Relaxed surfaces of MgVO3 (R-3)

Miller indices refer to the conventional cell with roughly a = 5.0 Å, c = 13.8 Å. A slab's termination, or an adsorbate's site, needn't be the most stable one. Unless it was free, the lattice is the bulk crystal's, which may come from another functional.

A (10-14) slab (8 Mg, 24 O and 8 V atoms), relaxed in r2SCAN:
40
Lattice="5.0091 0 0 0.1316 7.2589 0 0 0 25.3741" pbc="T T F"
O 1.84 0.933 7.367
O 4.501 1.822 8.042
O 0.897 5.688 8.025
V 0.329 0.095 8.405
Mg 0.383 3.55 8.516
V 2.778 1.403 8.662
Mg 2.704 5.246 8.924
O 2.254 3.271 8.964
O 3.735 6.934 9.117
O 1.264 0.649 9.877
O 4.4 4.331 10.028
O 3.511 1.781 10.794
O 2.062 5.216 10.809
V 2.937 3.424 11.017
Mg 2.939 7.035 11.109
Mg 0.336 1.267 11.568
V 0.34 4.821 11.582
O 1.187 3.083 11.841
O 4.761 6.487 11.84
O 3.853 3.947 12.586
O 1.888 0.405 12.788
O 4.554 1.27 13.533
O 1.111 5.124 13.534
Mg 0.396 3.086 13.806
V 0.524 6.79 13.792
Mg 2.934 4.577 14.265
V 2.804 0.929 14.358
O 2.23 2.572 14.58
O 3.811 6.396 14.565
O 1.341 0.022 15.346
O 4.477 3.704 15.497
O 2.137 4.678 16.258
O 3.487 1.081 16.41
Mg 3.168 6.366 16.451
V 2.963 2.949 16.713
Mg 0.349 0.803 16.858
V 0.403 4.258 16.969
O 1.24 2.53 17.332
O 4.976 5.924 17.349
O 3.901 3.419 18.007

A (0001) slab (12 Mg, 36 O and 12 V atoms), relaxed in r2SCAN:
60
Lattice="5.0091 0 0 0.2516 8.6423 0 0 0 27.7741" pbc="T T F"
Mg 0.171 3.182 7.884
Mg 2.801 7.503 7.884
O 1.667 0.501 8.137
O 4.298 4.822 8.137
O 4.27 1.547 8.171
O 2.043 3.229 8.201
O 1.891 5.868 8.171
O 4.674 7.55 8.201
V 2.602 1.791 9.072
V 0.223 6.112 9.072
V 0.16 0.419 9.403
V 2.791 4.741 9.403
O 3.413 3.3 10.319
O 1.034 7.621 10.319
O 3.426 0.613 10.362
O 1.068 1.804 10.356
O 1.047 4.934 10.362
O 3.699 6.125 10.356
Mg 0.19 3.349 11.307
Mg 2.82 7.671 11.307
Mg 2.655 1.88 11.871
Mg 0.276 6.201 11.871
O 1.797 0.271 12.79
O 4.479 1.946 12.807
O 1.758 3.446 12.777
O 4.428 4.592 12.79
O 2.1 6.267 12.807
O 4.388 7.767 12.777
V 0.065 0.494 13.633
V 2.695 4.815 13.633
V 0.273 3.456 14.141
V 2.903 7.778 14.141
O 3.588 0.504 14.997
O 0.868 2.004 14.967
O 3.549 3.68 14.985
O 1.21 4.826 14.997
O 3.498 6.326 14.967
O 1.17 8.001 14.985
Mg 2.691 2.07 15.903
Mg 0.313 6.392 15.903
Mg 0.148 0.601 16.467
Mg 2.778 4.922 16.467
O 4.278 2.147 17.418
O 1.92 3.338 17.412
O 1.899 6.468 17.418
O 4.551 7.659 17.412
O 1.934 0.651 17.455
O 4.564 4.972 17.455
V 0.177 3.531 18.371
V 2.807 7.852 18.371
V 2.745 2.16 18.702
V 0.366 6.481 18.702
O 3.303 0.722 19.573
O 1.076 2.404 19.603
O 3.679 3.45 19.637
O 0.924 5.043 19.573
O 3.707 6.725 19.603
O 1.3 7.771 19.637
Mg 0.166 0.769 19.89
Mg 2.797 5.09 19.89

A (10-17) slab (24 Mg, 72 O and 24 V atoms), relaxed in r2SCAN:
120
Lattice="10.1176 0 0 -2.5553 11.0399 0 0 0 25.9332" pbc="T T F"
O -1.407 6.437 7.338
O 3.652 6.437 7.338
O 1.263 7.367 7.672
O 6.322 7.367 7.672
V -0.445 7.267 8.444
V 4.614 7.267 8.444
O -1.074 9.128 8.437
O 3.985 9.128 8.437
V 2.138 5.904 8.477
V 7.197 5.904 8.477
O 2.588 4.181 8.583
O 7.647 4.181 8.583
Mg 2.041 8.855 8.728
Mg 7.1 8.855 8.728
O 1.181 10.617 9.016
O 6.24 10.617 9.016
O 0.371 5.681 9.293
O 5.429 5.681 9.293
O 1.228 0.692 9.54
O 6.287 0.692 9.54
Mg 2.136 2.397 9.54
Mg 7.195 2.397 9.54
Mg -0.644 4.059 9.53
Mg 4.415 4.059 9.531
O 3.018 6.922 9.759
O 8.076 6.922 9.759
V -0.491 9.993 9.968
V 4.567 9.993 9.968
O 3.995 2.202 10.146
O 9.054 2.202 10.146
O 0.426 8.18 10.184
O 5.485 8.18 10.184
V 4.648 0.323 10.311
V 9.706 0.323 10.311
O 1.082 3.448 10.875
O 6.141 3.448 10.875
O -2.173 9.649 10.892
O 2.885 9.649 10.892
Mg -0.419 6.41 11.109
Mg 4.64 6.41 11.109
O 3.696 4.549 11.348
O 8.755 4.549 11.348
Mg 2.041 7.87 11.324
Mg 7.1 7.87 11.324
O 0.423 10.714 11.444
O 5.481 10.714 11.444
V -0.575 2.759 12.026
V 4.483 2.759 12.026
O 1.354 6.06 12.038
O 6.413 6.06 12.038
O 0.123 0.99 12.139
O 5.182 0.99 12.139
V 2.049 4.258 12.128
V 7.107 4.258 12.128
O -1.451 7.332 12.618
O 3.608 7.332 12.618
O 2.795 2.485 12.776
O 7.854 2.485 12.776
Mg 1.983 0.624 12.947
Mg 7.042 0.624 12.947
Mg 1.928 10.276 12.986
Mg 6.987 10.276 12.986
O 1.116 8.414 13.157
O 6.175 8.414 13.157
O 0.303 3.567 13.316
O 5.362 3.567 13.316
V 1.863 6.642 13.805
V 6.922 6.642 13.805
O -1.271 9.909 13.794
O 3.788 9.909 13.794
O 2.557 4.839 13.895
O 7.616 4.839 13.895
V -0.572 8.14 13.907
V 4.487 8.14 13.907
O 3.489 0.185 14.489
O 8.547 0.185 14.489
Mg 1.87 3.03 14.609
Mg 6.929 3.03 14.609
O 0.215 6.35 14.585
O 5.274 6.35 14.585
Mg -0.729 4.489 14.824
Mg 4.33 4.489 14.824
O 1.026 1.25 15.041
O 6.085 1.25 15.041
O 2.829 7.451 15.058
O 7.888 7.451 15.058
V -0.736 10.577 15.622
V 4.322 10.577 15.622
O 3.485 2.719 15.749
O 8.544 2.719 15.749
O -0.084 8.697 15.788
O 4.975 8.697 15.788
V 4.403 0.907 15.965
V 9.461 0.907 15.965
O 0.894 3.977 16.174
O 5.952 3.977 16.174
Mg -0.503 6.84 16.403
Mg 4.555 6.84 16.403
Mg 1.775 8.502 16.393
Mg 6.834 8.502 16.393
O 2.683 10.207 16.394
O 7.742 10.207 16.394
O 3.541 5.218 16.641
O 8.6 5.218 16.641
O 2.73 0.282 16.917
O 7.789 0.282 16.917
Mg 1.87 2.045 17.206
Mg 6.929 2.045 17.205
O 1.323 6.718 17.35
O 6.382 6.718 17.35
O -0.073 1.771 17.496
O 4.985 1.771 17.496
V -0.702 3.632 17.489
V 4.356 3.632 17.489
V 1.773 4.995 17.456
V 6.832 4.995 17.456
O 2.648 3.533 18.261
O 7.707 3.533 18.261
O 0.259 4.462 18.596
O 5.318 4.462 18.596

A (01-12) slab (8 Mg, 24 O and 8 V atoms), relaxed in r2SCAN:
40
Lattice="5.0091 0 0 0.1201 5.517 0 0 0 27.8556" pbc="T T F"
O 0.629 4.185 7.268
O 1.505 1.557 7.594
Mg 2.318 5.207 7.783
V 0.079 2.68 7.908
O 3.905 1.081 8.303
O 3.368 3.642 8.471
V 2.491 2.125 9.146
Mg 4.842 5.024 9.29
O 0.728 2.985 9.587
O 1.618 0.163 9.742
O 3.033 2.02 10.853
O 4.056 4.81 11.137
V 2.199 0.133 11.418
Mg 4.82 2.874 11.366
O 1.388 4.175 12.103
O 0.728 1.261 12.161
V 4.911 5.307 12.829
Mg 2.284 2.564 12.903
O 3.064 0.631 13.108
O 4.111 3.37 13.352
O 0.492 5.207 14.504
O 1.419 2.428 14.747
Mg 2.199 0.495 14.953
V 4.701 3.269 15.027
O 3.755 1.798 15.695
O 3.215 4.401 15.752
V 2.283 2.926 16.438
Mg 4.672 0.185 16.489
O 0.547 3.766 16.718
O 1.45 1.039 17.002
O 2.865 2.896 18.114
O 3.755 0.074 18.268
Mg 4.77 3.552 18.566
V 1.992 0.934 18.709
O 1.235 4.934 19.385
O 0.577 1.978 19.553
V 4.404 0.379 19.948
Mg 2.285 3.369 20.072
O 2.978 1.502 20.261
O 3.973 4.391 20.587
